Relaxed crystal structures

LuNbO4 (I41/amd), relaxed in HSE06:
{"group": "I4_1/amd", "origin": 2, "cell": {"a": 7.151, "c": 6.608}, "sites": [["Lu", "4a", 0, 0.75, 0.125], ["Nb", "4b", 0, 0.25, 0.375], ["O", "16h", 0, 0.4437, 0.1938]]}

LuTaO4 (P2/c), relaxed in HSE06:
{"group": "P2/c", "cell": {"a": 5.019, "b": 5.675, "c": 5.226, "beta": 94.02}, "sites": [["Lu", "2e", 0, 0.7967, 0.25], ["Ta", "2f", 0.5, 0.319, 0.25], ["O", "4g", 0.2839, 0.4098, 0.5381], ["O", "4g", 0.2433, 0.1089, 0.1042]]}

LuB3O6 (P63/mmc), relaxed in HSE06:
{"group": "P6_3/mmc", "cell": {"a": 7.491, "c": 6.242}, "sites": [["Lu", "2a", 0, 0, 0], ["B", "6h", 0.2268, 0.4536, 0.25], ["O", "6h", 0.1226, 0.2452, 0.25], ["O", "6h", 0.4391, 0.8782, 0.25]]}

LuTaO4 (I41md), relaxed in HSE06:
{"group": "I4_1md", "cell": {"a": 6.868, "c": 6.514}, "sites": [["Ta", "4a", 0, 0, 0], ["Lu", "4a", 0, 0, 0.5105], ["O", "8b", 0, 0.1999, 0.2393], ["O", "8b", 0, 0.1883, 0.7878]]}

LiLuO2 (R-3m), relaxed in HSE06:
{"group": "R-3m", "cell": {"a": 3.275, "c": 14.988}, "sites": [["Li", "3a", 0, 0, 0], ["Lu", "3b", 0, 0, 0.5], ["O", "6c", 0, 0, 0.2448]]}

LiLuO2 (P3m1), relaxed in r2SCAN:
{"group": "P3m1", "cell": {"a": 3.306, "c": 5.241}, "sites": [["Lu", "1a", 0, 0, 0], ["O", "1b", "1/3", "2/3", 0.243], ["Li", "1c", "2/3", "1/3", 0.4502], ["O", "1c", "2/3", "1/3", 0.8039]]}

CaLu2O4 (P2/m), relaxed in HSE06:
{"group": "P2/m", "cell": {"a": 5.667, "b": 3.37, "c": 5.792, "beta": 107.11}, "sites": [["Lu", "1a", 0, 0, 0], ["Lu", "1e", 0.5, 0.5, 0], ["Ca", "1f", 0, 0.5, 0.5], ["O", "2m", 0.7433, 0, 0.2194], ["O", "2n", 0.2168, 0.5, 0.1999]]}
